Relaxed structures: Pm-3m LaPd3(110) on Pm-3m ScPt(110)

2 cells of LaPd3(110) on 3 of ScPt(110), with [1-10] along [1-11]; the film is strained by −3.9% and −3.9% in the plane and +5.0% along its normal. The learned potential PET-MAD placed the film on the substrate, for up to three pairs of terminations. DFT then relaxed up to 6 Å on each side of the interface, with the rest of the substrate held and the rest of the film rigid, and the same atoms of each slab alone.

The interface (8 La, 24 Pd, 15 Pt and 15 Sc atoms), relaxed in r2SCAN+rVV10:
62
Lattice="3.2821 4.6415 0 -6.5641 4.6415 0 0 0 35.84" pbc="T T F"
Sc -3.279 4.632 6.914
Sc 0.003 4.632 6.914
Sc -3.279 9.274 6.914
Pt -1.641 2.309 7.171
Pt -4.923 6.95 7.171
Pt -1.641 6.95 7.171
Pt -4.927 4.631 9.215
Pt -1.644 4.631 9.215
Pt 1.637 4.631 9.215
Sc 0 2.311 9.26
Sc -3.282 6.952 9.26
Sc 0 6.953 9.26
Sc 0 0 11.549
Pt -1.641 2.321 11.549
Pt 1.641 2.321 11.549
Sc -3.282 4.641 11.549
Sc 0 4.641 11.549
Pt -1.641 6.962 11.549
Sc -3.177 2.388 13.786
Pt -5.058 4.578 13.841
Pt -1.523 4.72 13.814
Sc -3.376 6.912 13.833
Sc -0.013 2.309 13.892
Pt 1.637 4.618 13.879
Pt -1.536 6.951 15.79
Pt -1.533 2.693 16.011
Sc -3.263 4.724 16.084
Pt -5.189 6.565 16.06
Sc 0.089 4.93 16.337
Sc -3.282 8.771 16.453
Pd -0.792 1.2 18.098
Pd -3.986 3.371 18.179
Pd 1.081 3.515 18.178
Pd -2.222 5.876 18.211
La -1.488 3.485 19.609
La -4.75 5.801 19.558
Pd 0.181 5.758 19.604
Pd -3.116 8.183 19.559
Pd -0.646 1.171 21.132
Pd -3.937 3.489 21.132
Pd 1.001 3.469 21.138
Pd -2.3 5.81 21.138
Pd -1.473 3.482 22.683
Pd -4.749 5.809 22.677
La 0.167 5.802 22.677
La -3.106 8.132 22.678
Pd -0.652 1.16 24.218
Pd -3.934 3.481 24.218
Pd 0.995 3.491 24.218
Pd -2.287 5.811 24.218
La -1.469 3.486 25.728
La -4.751 5.807 25.728
Pd 0.172 5.805 25.834
Pd -3.11 8.126 25.834
Pd -0.668 1.135 27.372
Pd -3.95 3.456 27.372
Pd 1.017 3.518 27.379
Pd -2.265 5.839 27.379
Pd -1.469 3.487 28.668
Pd -4.751 5.808 28.668
La 0.177 5.812 28.924
La -3.105 8.132 28.924

The strained slab of Pm-3m LaPd3(110) alone (8 La and 24 Pd atoms), relaxed in r2SCAN+rVV10:
32
Lattice="3.2821 4.6415 0 -6.5641 4.6415 0 0 0 24" pbc="T T F"
Pd -0.672 1.113 6.66
Pd -3.954 3.433 6.66
Pd 1.053 3.552 6.659
Pd -2.229 5.873 6.659
La -1.45 3.493 7.913
La -4.732 5.814 7.913
Pd 0.191 5.813 8.064
Pd -3.091 8.134 8.064
Pd -0.625 1.178 9.565
Pd -3.907 3.499 9.565
Pd 1.006 3.486 9.565
Pd -2.276 5.806 9.565
Pd -1.451 3.492 11.088
Pd -4.733 5.813 11.088
La 0.19 5.813 11.082
La -3.092 8.133 11.082
Pd -0.634 1.165 12.621
Pd -3.917 3.486 12.621
Pd 1.013 3.496 12.622
Pd -2.269 5.816 12.622
La -1.451 3.491 14.132
La -4.733 5.812 14.132
Pd 0.19 5.81 14.238
Pd -3.092 8.131 14.238
Pd -0.65 1.14 15.775
Pd -3.932 3.461 15.775
Pd 1.035 3.523 15.782
Pd -2.248 5.844 15.782
Pd -1.451 3.492 17.071
Pd -4.733 5.812 17.071
La 0.195 5.817 17.327
La -3.087 8.137 17.327

The interface (8 La, 24 Pd, 15 Pt and 15 Sc atoms), relaxed in r2SCAN+rVV10:
62
Lattice="3.2821 4.6415 0 -6.5641 4.6415 0 0 0 36" pbc="T T F"
Sc -3.279 4.632 6.555
Sc 0.003 4.632 6.555
Sc -3.279 9.274 6.555
Pt -1.641 2.309 6.812
Pt -4.923 6.95 6.812
Pt -1.641 6.95 6.812
Sc 0 2.311 8.901
Pt -4.927 4.631 8.856
Pt -1.644 4.631 8.856
Pt 1.637 4.631 8.856
Sc -3.282 6.952 8.901
Sc 0 6.953 8.901
Sc 0 0 11.19
Pt -1.641 2.321 11.19
Pt 1.641 2.321 11.19
Sc -3.282 4.641 11.19
Sc 0 4.641 11.19
Pt -1.641 6.962 11.19
Pt 1.67 4.665 13.443
Sc 0.033 2.339 13.481
Pt -4.916 4.647 13.507
Pt -1.698 4.636 13.474
Sc -3.296 6.967 13.497
Sc -0.027 6.956 13.478
Pt -1.615 2.117 15.525
Pt 1.721 2.647 15.623
Pt -1.726 6.933 15.616
Sc -0.055 4.682 15.755
Sc -6.445 4.759 15.927
Sc -3.257 4.462 15.954
Pd -1.333 3.472 17.742
Pd -4.663 5.739 17.722
La -1.768 6.385 18.708
La 1.407 3.851 18.913
Pd -0.321 1.441 19.078
Pd -3.477 3.928 19.181
Pd -1.027 3.925 20.489
Pd -4.306 6.233 20.499
Pd 0.56 6.195 20.529
Pd -2.684 8.495 20.509
Pd 1.414 3.877 22.038
Pd -1.864 6.218 22.02
La -0.23 1.564 22.084
La -3.495 3.898 22.119
Pd -1.045 3.886 23.615
Pd -4.328 6.207 23.615
Pd 0.596 6.207 23.615
Pd -2.686 8.528 23.615
La 1.418 3.887 25.138
La -1.864 6.208 25.138
Pd -0.224 1.567 25.206
Pd -3.506 3.887 25.206
Pd -1.078 3.839 26.707
Pd -4.36 6.16 26.707
Pd 0.616 6.237 26.707
Pd -2.666 8.557 26.707
Pd 1.382 3.837 28.047
Pd -1.9 6.158 28.047
La -0.197 1.605 28.498
La -3.479 3.926 28.498
Pd 0.339 5.844 29.441
Pd -2.943 8.164 29.441

The strained slab of Pm-3m LaPd3(110) alone (8 La and 24 Pd atoms), relaxed in r2SCAN+rVV10:
32
Lattice="3.2821 4.6415 0 -6.5641 4.6415 0 0 0 25.6" pbc="T T F"
Pd -1.243 3.647 7.009
Pd -4.525 5.968 7.009
La 1.476 4.011 7.957
La -1.807 6.331 7.957
Pd -0.242 1.581 8.362
Pd -3.524 3.901 8.362
Pd -1.019 3.964 9.714
Pd 0.579 6.223 9.693
Pd -4.301 6.285 9.714
Pd -2.703 8.544 9.693
Pd 1.43 3.946 11.213
Pd -1.852 6.266 11.213
La -0.209 1.627 11.294
La -3.491 3.948 11.294
Pd -1.034 3.942 12.799
Pd -4.316 6.263 12.799
Pd 0.607 6.263 12.799
Pd -2.675 8.583 12.799
La 1.429 3.943 14.322
La -1.853 6.263 14.322
Pd -0.213 1.622 14.39
Pd -3.495 3.943 14.39
Pd -1.067 3.895 15.891
Pd -4.349 6.216 15.891
Pd 0.628 6.292 15.891
Pd -2.654 8.613 15.891
Pd 1.394 3.893 17.231
Pd -1.889 6.214 17.231
La -0.186 1.661 17.682
La -3.468 3.981 17.682
Pd 0.35 5.899 18.625
Pd -2.932 8.22 18.625

The interface (8 La, 24 Pd, 15 Pt and 15 Sc atoms), relaxed in r2SCAN+rVV10:
62
Lattice="3.2821 4.6415 0 -6.5641 4.6415 0 0 0 35.84" pbc="T T F"
Sc -3.279 4.632 6.736
Sc 0.003 4.632 6.736
Sc -3.279 9.274 6.736
Pt -1.641 2.309 6.993
Pt -4.923 6.95 6.993
Pt -1.641 6.95 6.993
Pt -4.927 4.631 9.037
Pt -1.644 4.631 9.037
Pt 1.637 4.631 9.037
Sc 0 2.311 9.082
Sc -3.282 6.952 9.082
Sc 0 6.953 9.082
Sc 0 0 11.371
Pt -1.641 2.321 11.371
Pt 1.641 2.321 11.371
Sc -3.282 4.641 11.371
Sc 0 4.641 11.371
Pt -1.641 6.962 11.371
Sc 0.071 2.335 13.631
Pt -1.703 4.623 13.647
Sc -0.029 6.949 13.635
Pt 1.72 4.708 13.659
Sc -3.34 6.927 13.697
Pt -4.971 4.565 13.755
Pt -1.442 2.406 15.739
Sc 0.021 4.812 15.83
Pt 1.589 2.312 15.906
Pt -1.934 6.823 15.885
Sc -3.366 4.291 16.019
Sc 3.219 4.659 16.293
Pd 0.095 6.55 17.869
Pd -5.073 3.917 18.404
La -0.397 3.204 18.576
La -3.355 6.228 18.587
Pd 2.256 3.724 20.034
Pd -2.719 3.656 20.103
Pd 0.709 1.32 20.177
Pd -1.031 5.851 20.198
Pd -0.203 3.592 21.634
La 1.418 5.936 21.655
Pd -3.481 5.953 21.678
La -1.853 8.247 21.709
Pd 0.602 1.298 23.204
Pd -2.662 3.616 23.191
Pd 2.234 3.618 23.2
Pd -1.025 5.925 23.207
Pd 1.427 5.934 24.731
Pd -1.855 8.255 24.731
La -0.214 3.613 24.782
La -3.496 5.934 24.782
Pd 0.591 1.271 26.255
Pd -2.691 3.592 26.255
Pd 2.266 3.64 26.255
Pd -1.016 5.961 26.255
Pd -0.211 3.618 27.758
Pd -3.493 5.939 27.758
La 1.429 5.935 27.968
La -1.853 8.256 27.968
Pd 0.655 1.361 29.153
Pd 2.209 3.556 29.157
Pd -2.627 3.682 29.153
Pd -1.073 5.877 29.157

The strained slab of Pm-3m LaPd3(110) alone (8 La and 24 Pd atoms), relaxed in r2SCAN+rVV10:
32
Lattice="3.2821 4.6415 0 -6.5641 4.6415 0 0 0 24" pbc="T T F"
La -0.238 3.641 6.723
La -3.52 5.962 6.723
Pd 1.402 5.96 6.92
Pd -1.88 8.281 6.92
Pd 0.594 1.337 8.212
Pd 2.21 3.622 8.214
Pd -2.688 3.657 8.212
Pd -1.072 5.943 8.214
Pd -0.239 3.639 9.775
Pd -3.521 5.96 9.775
La 1.402 5.96 9.889
La -1.88 8.281 9.889
Pd 0.587 1.326 11.371
Pd -2.696 3.646 11.371
Pd 2.216 3.631 11.37
Pd -1.066 5.951 11.37
La -0.24 3.637 12.949
La -3.522 5.958 12.949
Pd 1.401 5.958 12.898
Pd -1.881 8.279 12.898
Pd 0.565 1.296 14.422
Pd -2.717 3.617 14.422
Pd 2.24 3.665 14.422
Pd -1.042 5.986 14.422
Pd -0.237 3.642 15.925
Pd -3.519 5.963 15.925
La 1.403 5.96 16.135
La -1.879 8.281 16.135
Pd 0.629 1.386 17.32
Pd 2.183 3.58 17.324
Pd -2.653 3.706 17.32
Pd -1.099 5.901 17.324
